Relaxed structures from a DFT study of Ti on C's site in C (Fd-3m)

They can include metastable forms and reference structures, such as a clean host or a free molecule. Learned potentials proposed many of the starting structures, and made any amorphous part.

A periodic cell (C255Ti, charge +1, net moment 1 μB), relaxed in DD-r2SCAN (17.3% exact exchange):
256
Lattice="-7.0916 7.0916 7.0916 7.0916 -7.0916 7.0916 7.0916 7.0916 -7.0916" pbc="T T T"
C 7.092 5.319 -5.32
C 5.318 7.092 -5.317
C 4.433 6.206 -4.432
C 6.204 7.978 -4.431
C 3.55 3.548 -3.547
C 10.636 3.544 -3.543
C 5.32 5.319 -3.548
C 3.551 7.098 -3.546
C 5.318 8.864 -3.546
C 2.669 2.665 -2.658
C 9.736 2.658 -2.655
C 4.435 4.433 -2.662
C 7.975 4.431 -2.663
C 2.672 6.219 -2.658
C 6.206 6.204 -2.663
C 4.434 7.981 -2.661
C 2.659 9.752 -2.659
C 3.548 1.773 -1.773
C 5.319 3.539 -1.78
C 8.857 3.545 -1.773
C 1.798 3.564 -1.764
C 3.553 5.324 -1.776
C 7.091 5.314 -1.781
C 1.778 7.101 -1.772
C 5.32 7.091 -1.778
C 3.546 8.867 -1.774
C 1.772 10.638 -1.772
C 10.576 1.76 -1.737
C 2.661 0.889 -0.886
C 6.201 0.885 -0.886
C 4.434 2.657 -0.887
C 7.97 2.656 -0.884
C 11.52 2.658 -0.876
C 2.674 4.442 -0.88
C 6.204 4.419 -0.901
C 9.75 4.431 -0.889
C 0.894 6.223 -0.878
C 4.435 6.203 -0.894
C 7.982 6.199 -0.899
C 2.66 7.982 -0.888
C 6.207 7.975 -0.895
C 9.708 0.883 -0.848
C 0.929 2.688 -0.843
C 3.545 -0.001 0
C 7.084 -0.001 0.004
C 10.623 -0.004 0.015
C 1.789 1.775 0.017
C 5.317 1.771 0
C 8.842 1.77 0.019
C 3.551 3.544 0.002
C 7.088 3.54 -0.005
C 10.633 3.548 0.003
C 0.008 3.564 0.026
C 1.776 5.325 0.004
C 5.32 5.295 -0.025
C 8.866 5.316 -0.005
C 0 7.101 0.006
C 3.544 7.091 -0.007
C 7.098 7.081 -0.022
C 1.77 8.866 -0.002
C 5.318 8.861 -0.008
C 0 10.638 0
C 3.546 10.636 0.001
C 6.203 6.161 0.84
C 2.658 -0.887 0.886
C 6.201 -0.885 0.887
C 9.744 -0.89 0.895
C 13.293 -0.887 0.887
C 0.887 0.889 0.889
C 4.431 0.886 0.887
C 7.965 0.886 0.897
C 11.518 0.885 0.894
C -0.886 2.665 0.897
C 2.668 2.661 0.896
C 6.203 2.656 0.886
C 9.746 2.657 0.891
C 0.892 4.442 0.902
C 4.434 4.425 0.882
C 7.981 4.423 0.88
C -0.886 6.219 0.9
C 2.659 6.207 0.887
C 0.884 7.982 0.888
C 4.431 7.97 0.872
C 2.656 9.745 0.883
C -0.887 9.752 0.887
C 0.886 11.524 0.886
C 5.319 7.038 1.706
C 3.546 -1.774 1.774
C 7.092 -1.766 1.773
C 10.637 -1.774 1.775
C 1.772 -0.001 1.773
C 5.317 0.001 1.774
C 8.86 0.003 1.777
C -0.001 1.773 1.776
C 3.549 1.771 1.777
C 7.085 1.772 1.778
C 10.635 1.774 1.776
C -1.775 3.548 1.778
C 1.774 3.544 1.779
C 5.317 3.541 1.771
C 8.865 3.543 1.773
C -0.004 5.324 1.781
C 3.541 5.31 1.769
C 7.093 5.301 1.758
C -1.774 7.098 1.779
C 1.765 7.091 1.772
C -0.002 8.867 1.774
C 3.547 8.859 1.775
C -1.773 10.635 1.775
C 1.773 10.636 1.774
C 6.335 7.821 2.417
C 2.654 -2.655 2.664
C 9.756 -2.656 2.66
C 6.207 -2.643 2.659
C 0.884 -0.886 2.658
C 4.431 -0.884 2.659
C 7.98 -0.878 2.662
C 2.659 0.886 2.659
C 6.202 0.888 2.662
C 9.75 0.889 2.662
C -2.66 2.659 2.662
C 0.885 2.657 2.662
C 4.433 2.657 2.661
C 7.977 2.658 2.66
C -0.89 4.433 2.663
C 2.654 4.425 2.662
C 6.205 4.424 2.654
C -2.66 6.206 2.661
C 0.878 6.203 2.663
C 4.424 6.188 2.652
C -0.889 7.981 2.662
C 2.644 7.97 2.658
C -2.658 9.75 2.66
C 0.883 9.751 2.659
C -0.887 11.524 2.658
C 7.135 -3.484 3.547
C 1.77 -1.771 3.544
C 5.32 -1.764 3.548
C 8.886 -1.748 3.545
C -0.001 0 3.544
C 3.546 0.001 3.545
C 7.092 0.006 3.548
C 1.772 1.771 3.545
C 5.319 1.773 3.547
C 8.864 1.775 3.547
C -3.545 3.544 3.546
C -0.008 3.539 3.547
C 3.543 3.541 3.545
C 7.091 3.544 3.545
C -1.776 5.319 3.548
C 1.747 5.295 3.548
C 5.309 5.307 3.537
C 3.478 7.038 3.547
C -3.545 7.092 3.546
C -0.006 7.091 3.548
C 7.117 7.057 3.503
C -1.774 8.864 3.546
C 1.764 8.861 3.546
C -0.001 10.636 3.544
C 4.431 -2.643 4.435
C 8.027 -2.605 4.447
C 2.659 -0.885 4.429
C 6.208 -0.875 4.436
C 0.886 0.885 4.429
C 4.434 0.888 4.43
C 7.979 0.891 4.433
C -0.891 2.656 4.431
C 2.658 2.656 4.431
C 6.204 2.659 4.432
C -2.662 4.432 4.433
C 0.871 4.419 4.432
C 4.426 4.424 4.433
C 7.977 4.431 4.429
C -0.891 6.204 4.434
C 2.612 6.161 4.431
C 6.19 6.192 4.418
C -2.659 7.978 4.432
C 0.877 7.975 4.435
C -0.888 9.748 4.429
C 4.189 7.821 4.563
C 6.435 -4.123 4.662
C 3.545 -1.766 5.32
C 7.104 -1.743 5.332
C 1.776 -0.001 5.312
C 5.32 0.006 5.32
C 0 1.77 5.314
C 3.55 1.772 5.313
C 7.091 1.776 5.319
C -1.776 3.545 5.318
C 1.768 3.54 5.316
C 5.317 3.544 5.318
C -3.548 5.319 5.32
C -0.009 5.314 5.319
C 3.53 5.301 5.321
C 7.088 5.319 5.316
C -1.776 7.091 5.319
C 1.75 7.081 5.326
C 5.275 7.057 5.345
C -0.005 8.862 5.319
C 7.139 -5.275 5.367
C 5.319 -3.484 5.362
C 6.192 -6.189 6.218
C 4.434 -0.878 6.208
C 2.669 0.886 6.193
C 6.205 0.891 6.207
C -2.661 2.659 6.203
C 0.888 2.656 6.198
C 4.432 2.658 6.205
C 7.976 2.661 6.204
C -4.434 4.432 6.205
C -0.891 4.431 6.203
C 2.652 4.423 6.209
C 6.201 4.431 6.205
C -2.661 6.206 6.204
C 0.873 6.199 6.21
C 4.414 6.178 6.233
C 7.973 6.208 6.201
C 6.219 -2.605 6.255
C 7.09 -7.09 7.09
C 5.312 -5.312 7.102
C 5.317 -1.748 7.114
C 3.549 0.003 7.088
C 1.791 1.77 7.07
C 5.319 1.775 7.092
C -0.001 3.545 7.085
C 3.545 3.543 7.093
C -5.32 5.319 7.091
C -1.775 5.32 7.089
C 1.767 5.316 7.094
C 5.314 5.308 7.102
C 0.924 0.883 7.936
C 4.432 -2.656 7.984
C 2.667 -0.89 7.972
C 4.434 0.889 7.978
C -0.883 2.658 7.964
C 2.663 2.657 7.974
C -2.656 4.436 7.974
C 0.883 4.432 7.978
C 4.431 4.426 7.984
C 0.035 1.76 8.804
C 3.547 -1.774 8.865
C 1.787 -0.004 8.851
C 3.549 1.774 8.863
C -1.771 3.544 8.864
C 1.775 3.548 8.861
C 0.913 -0.914 9.734
C 2.666 0.885 9.746
C -2.688 2.686 9.723
C 0.896 2.658 9.748
C 2.664 -2.666 9.75
C 1.783 -1.784 10.633
C 1.783 1.78 10.632
Ti -1.489 1.556 10.922
C 2.659 -0.887 11.521
C 0.899 0.903 11.511
C 1.771 0.002 12.409

A periodic cell (C255Ti), relaxed in DD-r2SCAN (17.3% exact exchange):
256
Lattice="-7.0916 7.0916 7.0916 7.0916 -7.0916 7.0916 7.0916 7.0916 -7.0916" pbc="T T T"
C 6.203 6.2 -6.199
C 7.087 5.32 -5.318
C 5.319 7.089 -5.314
C 6.203 4.431 -4.43
C 4.434 6.205 -4.429
C 3.55 3.547 -3.543
C 7.089 3.545 -3.546
C 5.32 5.319 -3.544
C 3.552 7.098 -3.544
C 2.667 2.663 -2.655
C 6.204 2.659 -2.659
C 4.435 4.433 -2.658
C 7.977 4.432 -2.662
C 2.673 6.219 -2.66
C 6.205 6.205 -2.658
C 4.434 7.981 -2.661
C 3.55 1.775 -1.772
C 7.089 1.772 -1.773
C 5.32 3.546 -1.772
C 8.867 3.542 -1.776
C 1.796 3.556 -1.762
C 3.553 5.324 -1.771
C 7.092 5.318 -1.772
C 1.777 7.098 -1.775
C 5.319 7.093 -1.773
C 3.544 8.867 -1.778
C 2.666 0.89 -0.883
C 6.203 0.888 -0.887
C 9.719 0.868 -0.855
C 4.435 2.661 -0.885
C 7.977 2.656 -0.886
C 2.672 4.438 -0.88
C 6.205 4.432 -0.887
C 0.893 6.215 -0.883
C 4.434 6.206 -0.887
C 2.655 7.981 -0.894
C 0.934 2.658 -0.841
C 0.001 -0.003 0.005
C 3.548 0.006 -0.004
C 7.087 0.001 0.002
C 10.632 -0.017 0.019
C 1.799 1.776 0.025
C 5.32 1.775 0
C 8.85 1.767 0.013
C 0.016 3.55 0.019
C 3.553 3.547 0.006
C 7.092 3.547 0
C 1.777 5.322 0.004
C 5.319 5.318 -0.001
C -0.002 7.095 0.002
C 3.544 7.092 -0.006
C 1.748 8.867 -0.026
C 2.613 9.75 0.838
C 2.655 -0.877 0.879
C 6.203 -0.881 0.882
C 9.747 -0.894 0.897
C 0.89 0.888 0.893
C 4.434 0.889 0.887
C 7.97 0.886 0.894
C 11.522 0.88 0.894
C -0.882 2.66 0.894
C 2.673 2.659 0.901
C 6.205 2.66 0.887
C 9.75 2.656 0.887
C 0.893 4.436 0.897
C 4.434 4.431 0.888
C 7.977 4.433 0.887
C -0.887 6.212 0.894
C 2.66 6.205 0.887
C 6.197 6.204 0.885
C 0.879 7.979 0.882
C 4.423 7.98 0.874
C 0.876 11.527 0.879
C 3.495 8.877 1.704
C 3.541 -1.754 1.756
C 7.093 -1.769 1.771
C 10.639 -1.778 1.78
C 1.771 0.003 1.774
C 5.319 0.004 1.771
C 8.862 0.001 1.777
C 0.001 1.772 1.777
C 3.552 1.774 1.78
C 7.088 1.773 1.776
C 10.637 1.772 1.775
C -1.773 3.545 1.775
C 1.777 3.543 1.78
C 5.32 3.546 1.775
C 8.864 3.547 1.772
C -0.002 5.32 1.777
C 3.544 5.313 1.774
C 7.088 5.322 1.776
C -1.775 7.094 1.776
C 1.768 7.089 1.771
C 5.313 7.097 1.779
C -0.005 8.863 1.771
C -1.775 10.63 1.78
C 1.753 10.641 1.756
C 2.628 -2.629 2.642
C 9.758 -2.656 2.663
C 6.207 -2.65 2.656
C 0.878 -0.879 2.66
C 4.431 -0.879 2.654
C 7.982 -0.881 2.661
C -0.888 0.887 2.662
C 2.66 0.887 2.661
C 6.203 0.888 2.66
C 9.751 0.888 2.66
C -2.661 2.659 2.66
C 0.886 2.656 2.663
C 4.434 2.658 2.663
C 7.977 2.66 2.659
C -0.889 4.431 2.66
C 2.655 4.424 2.663
C 6.204 4.431 2.66
C 0.879 6.2 2.661
C 4.423 6.192 2.662
C -0.89 7.979 2.66
C 2.649 7.975 2.656
C -2.659 9.748 2.663
C 0.878 9.751 2.654
C 1.759 -1.76 3.541
C 5.326 -1.764 3.538
C 8.89 -1.749 3.549
C -0.004 0.003 3.547
C 3.545 0.001 3.546
C 7.093 0.004 3.545
C -1.774 1.773 3.546
C 1.772 1.771 3.548
C 5.317 1.773 3.547
C 8.864 1.775 3.544
C -0.008 3.538 3.547
C 3.544 3.541 3.549
C 7.089 3.546 3.544
C -1.776 5.319 3.544
C 1.748 5.292 3.549
C 5.315 5.312 3.549
C -0.005 7.089 3.545
C -1.774 8.865 3.547
C 1.763 8.856 3.538
C 7.16 -3.497 3.559
C 3.495 7.023 3.559
C 4.447 -2.65 4.416
C 8.026 -2.614 4.432
C 2.658 -0.886 4.43
C 6.21 -0.879 4.433
C 0.885 0.885 4.433
C 4.431 0.886 4.433
C 7.977 0.889 4.43
C -0.891 2.656 4.431
C 2.657 2.655 4.434
C 6.201 2.658 4.43
C 9.749 2.661 4.428
C -2.662 4.433 4.428
C 0.872 4.417 4.432
C 4.428 4.423 4.436
C 7.976 4.431 4.43
C -0.89 6.205 4.43
C 2.613 6.156 4.432
C 6.202 6.192 4.44
C -2.659 7.981 4.43
C 0.878 7.972 4.433
C 2.649 9.735 4.416
C 6.463 -4.276 4.589
C 4.275 7.719 4.589
C 3.548 -1.776 5.315
C 7.108 -1.754 5.323
C 1.772 -0.001 5.32
C 5.318 0.001 5.318
C -0.002 1.771 5.319
C 3.544 1.77 5.32
C 7.084 1.774 5.311
C -1.776 3.547 5.314
C 1.767 3.537 5.32
C 5.315 3.541 5.32
C 8.858 3.547 5.311
C -3.548 5.324 5.311
C -0.007 5.314 5.316
C 3.534 5.295 5.33
C 7.09 5.313 5.32
C -5.314 7.092 5.32
C -1.775 7.098 5.311
C 1.753 7.075 5.323
C 7.16 -5.306 5.368
C 5.372 -3.508 5.357
C 5.305 7.023 5.368
C 3.507 8.81 5.357
C 6.207 -6.209 6.215
C 4.447 -4.449 6.215
C 2.663 -2.664 6.201
C 6.222 -2.629 6.236
C 0.885 -0.887 6.207
C 4.434 -0.886 6.206
C -0.888 0.887 6.204
C 2.659 0.885 6.205
C 6.202 0.887 6.204
C -2.664 2.663 6.197
C 0.884 2.656 6.204
C 4.43 2.655 6.207
C 7.963 2.659 6.19
C -4.439 4.438 6.192
C -0.891 4.436 6.198
C 2.653 4.419 6.211
C 6.201 4.424 6.209
C -2.66 6.219 6.19
C 0.876 6.198 6.209
C 4.432 6.156 6.251
C 5.326 -5.327 7.101
C 3.548 -3.55 7.089
C 1.773 -1.774 7.091
C 5.323 -1.76 7.105
C -0.003 0.002 7.095
C 3.544 -0.001 7.092
C -1.777 1.776 7.086
C 1.773 1.771 7.091
C 5.316 1.771 7.092
C -0.002 3.546 7.086
C 3.544 3.537 7.097
C 7.084 3.543 7.087
C -3.557 3.556 7.068
C -5.323 5.322 7.087
C -1.777 5.343 7.065
C 1.769 5.313 7.095
C 5.315 5.292 7.116
C -2.66 4.477 7.929
C 4.434 -2.659 7.979
C 2.657 -0.887 7.978
C 0.887 0.894 7.977
C 4.431 0.885 7.979
C -0.89 2.667 7.966
C 2.66 2.656 7.98
C 6.201 2.656 7.978
C 0.885 4.43 7.979
C 4.432 4.417 7.992
C -1.787 3.595 8.796
C 3.544 -1.773 8.864
C 1.769 0.002 8.867
C -0.007 1.777 8.871
C 3.545 1.771 8.866
C 1.778 3.546 8.866
C -2.816 2.815 9.493
C -0.867 0.866 9.731
C 2.659 -2.66 9.75
C 0.887 -0.888 9.759
C 4.431 -0.886 9.75
C 2.659 0.887 9.752
C 0.898 2.667 9.754
C 3.544 -3.545 10.635
C 1.773 -1.774 10.636
C -0.007 0.005 10.643
C 3.545 0.001 10.636
C 1.778 1.776 10.641
C -3.585 3.584 10.583
Ti -2.057 2.055 10.921
C 2.66 -0.885 11.521
C 0.898 0.888 11.532
C 0.885 -0.886 13.295

A periodic cell (C255Ti, charge -1, net moment 1 μB), relaxed in DD-r2SCAN (17.3% exact exchange):
256
Lattice="-7.0916 7.0916 7.0916 7.0916 -7.0916 7.0916 7.0916 7.0916 -7.0916" pbc="T T T"
C 6.201 6.202 -6.202
C 7.086 5.323 -5.318
C 5.317 7.092 -5.317
C 6.203 4.432 -4.431
C 4.433 6.206 -4.431
C 3.547 3.546 -3.545
C 7.09 3.546 -3.547
C 5.318 5.319 -3.546
C 3.551 7.098 -3.544
C 2.662 2.662 -2.658
C 4.433 4.432 -2.66
C 7.974 4.435 -2.662
C 2.671 6.218 -2.66
C 6.204 6.206 -2.661
C 4.434 7.981 -2.66
C 2.66 9.75 -2.66
C 3.546 1.774 -1.774
C 5.32 3.54 -1.779
C 8.864 3.545 -1.776
C 1.786 3.555 -1.767
C 3.55 5.323 -1.773
C 7.091 5.315 -1.778
C 1.777 7.098 -1.772
C 5.319 7.092 -1.774
C 3.546 8.866 -1.774
C 10.607 1.749 -1.743
C 2.661 0.89 -0.886
C 6.204 0.888 -0.888
C 9.72 0.888 -0.856
C 13.29 0.887 -0.883
C 0.916 2.658 -0.856
C 4.433 2.658 -0.888
C 7.976 2.657 -0.886
C 2.666 4.436 -0.883
C 6.204 4.42 -0.898
C 0.891 6.215 -0.881
C 4.435 6.202 -0.89
C 2.659 7.981 -0.888
C 3.544 0.006 -0.005
C 7.087 0.001 0.002
C 10.631 -0.009 0.014
C 14.179 0.001 0
C 1.788 1.777 0.016
C 5.318 1.773 -0.001
C 8.848 1.769 0.016
C 3.549 3.545 0.002
C 7.092 3.54 -0.005
C 0.006 3.555 0.014
C 1.776 5.323 0.004
C 5.323 5.296 -0.021
C 0 7.098 0.005
C 3.549 7.093 0.001
C 7.097 7.083 -0.013
C 1.756 8.869 -0.016
C 6.203 6.164 0.85
C 2.654 -0.876 0.882
C 6.202 -0.88 0.883
C 9.747 -0.89 0.894
C 0.886 0.89 0.889
C 4.432 0.889 0.886
C 7.969 0.888 0.895
C 11.522 0.884 0.89
C -0.885 2.662 0.89
C 2.667 2.658 0.895
C 6.204 2.657 0.886
C 9.75 2.657 0.889
C 0.889 4.436 0.894
C 4.434 4.426 0.883
C 7.982 4.422 0.882
C -0.888 6.218 0.899
C 2.662 6.207 0.89
C 0.884 7.981 0.887
C 4.438 7.979 0.884
C -0.888 9.75 0.888
C 2.628 9.75 0.856
C 0.878 11.528 0.883
C 5.344 7.043 1.733
C 3.515 8.889 1.743
C 3.537 -1.753 1.765
C 7.09 -1.767 1.774
C 10.637 -1.776 1.778
C 1.767 0.006 1.772
C 5.317 0.004 1.772
C 8.862 0.001 1.777
C -0.002 1.774 1.774
C 3.549 1.774 1.777
C 7.087 1.772 1.777
C 10.638 1.772 1.774
C -1.772 3.546 1.774
C 1.774 3.545 1.777
C 5.319 3.542 1.772
C 8.869 3.54 1.772
C -0.001 5.323 1.778
C 3.546 5.313 1.774
C 7.1 5.299 1.765
C -1.772 7.098 1.779
C 1.773 7.093 1.776
C -0.002 8.866 1.774
C -1.775 10.632 1.779
C 1.759 10.647 1.767
C 6.377 7.79 2.487
C 9.754 -2.656 2.663
C 2.622 -2.618 2.661
C 6.203 -2.644 2.661
C 0.874 -0.874 2.66
C 4.429 -0.878 2.657
C 7.981 -0.88 2.662
C -0.89 0.889 2.66
C 2.658 0.889 2.66
C 6.203 0.889 2.661
C 9.752 0.888 2.661
C -2.657 2.657 2.66
C 0.884 2.658 2.661
C 4.433 2.657 2.661
C 7.978 2.657 2.66
C -0.888 4.432 2.661
C 2.655 4.426 2.662
C 6.207 4.424 2.657
C -2.659 6.206 2.661
C 0.883 6.202 2.663
C 4.433 6.19 2.661
C 8.014 6.164 2.661
C -0.888 7.981 2.662
C 2.656 7.979 2.666
C -2.659 9.749 2.662
C 0.883 9.753 2.658
C 3.505 -3.497 3.52
C 1.752 -1.75 3.542
C 5.318 -1.762 3.546
C -0.007 0.006 3.545
C 3.544 0.004 3.545
C 7.092 0.004 3.547
C -1.774 1.773 3.546
C 1.771 1.773 3.546
C 5.318 1.773 3.546
C 8.865 1.773 3.546
C -3.54 3.54 3.545
C -0.007 3.54 3.547
C 3.544 3.542 3.547
C 7.092 3.542 3.545
C -1.774 5.319 3.546
C 5.318 5.308 3.546
C 8.885 5.296 3.542
C 7.131 7.043 3.52
C -3.545 7.092 3.545
C -0.002 7.092 3.547
C -1.774 8.865 3.546
C 1.771 8.865 3.546
C 7.131 -3.497 3.572
C 8.885 -1.75 3.55
C 1.752 5.296 3.55
C 3.505 7.043 3.572
C 4.433 -2.644 4.431
C 8.014 -2.618 4.431
C 2.655 -0.88 4.43
C 6.207 -0.878 4.435
C 0.884 0.888 4.431
C 4.433 0.889 4.431
C 7.978 0.889 4.432
C -0.89 2.657 4.432
C 2.658 2.657 4.432
C 6.203 2.657 4.431
C -2.659 4.432 4.431
C 0.874 4.42 4.432
C 4.429 4.424 4.435
C 7.981 4.426 4.43
C -4.43 6.202 4.429
C -0.888 6.206 4.432
C 2.622 6.164 4.431
C 6.203 6.19 4.431
C -2.659 7.981 4.43
C 0.883 7.976 4.434
C -0.888 9.749 4.43
C 2.656 9.75 4.426
C 6.377 -4.244 4.605
C 4.259 7.79 4.606
C 7.121 -5.295 5.349
C 3.546 -1.767 5.318
C 7.099 -1.753 5.327
C 1.775 0.001 5.315
C 5.319 0.004 5.32
C -0.002 1.772 5.318
C 3.549 1.772 5.315
C 7.087 1.774 5.315
C -1.775 3.546 5.318
C 1.767 3.54 5.32
C 5.317 3.542 5.32
C 8.862 3.545 5.315
C -3.546 5.323 5.314
C -0.006 5.315 5.319
C 3.537 5.299 5.327
C 7.09 5.313 5.318
C -1.775 7.098 5.313
C 1.759 7.083 5.325
C -0.002 8.863 5.318
C 5.344 -3.497 5.359
C 5.292 7.043 5.359
C 4.438 -4.433 6.209
C 2.662 -2.661 6.202
C 6.203 -2.618 6.242
C 0.889 -0.89 6.198
C 4.434 -0.88 6.209
C -0.885 0.884 6.202
C 2.667 0.888 6.197
C 6.204 0.889 6.206
C -2.662 2.662 6.202
C 0.886 2.657 6.203
C 4.432 2.657 6.206
C 7.969 2.658 6.197
C -4.436 4.436 6.198
C -0.89 4.435 6.202
C 2.654 4.422 6.21
C 6.202 4.426 6.209
C -2.66 6.218 6.193
C 0.878 6.201 6.209
C 4.433 6.164 6.242
C 7.974 6.207 6.202
C 5.318 -5.319 7.094
C 3.549 -3.547 7.091
C 1.776 -1.777 7.088
C 5.323 -1.75 7.113
C 3.549 0.001 7.09
C -1.774 1.773 7.09
C 1.788 1.769 7.076
C 5.318 1.773 7.093
C -0.004 3.545 7.092
C 3.544 3.54 7.097
C 7.087 3.545 7.09
C -3.553 3.555 7.078
C -5.323 5.323 7.088
C -1.778 5.341 7.071
C 1.768 5.315 7.096
C 5.314 5.296 7.113
C 0.916 0.888 7.948
C -2.659 4.474 7.941
C 4.435 -2.656 7.982
C 2.666 -0.89 7.975
C 4.433 0.888 7.98
C -0.893 2.659 7.975
C 2.661 2.657 7.978
C 0.882 4.431 7.982
C 4.432 4.42 7.991
C 0.029 1.749 8.835
C -1.8 3.595 8.825
C 3.55 -1.776 8.865
C 1.786 -0.009 8.859
C 3.546 1.772 8.866
C 1.772 3.545 8.868
C -2.833 2.847 9.578
C 2.662 0.884 9.75
C 2.671 -2.672 9.752
C 0.889 2.659 9.757
Ti -1.774 1.773 10.638
C 1.774 1.773 10.638
C 0.889 0.887 11.518
C 1.772 0.001 12.407
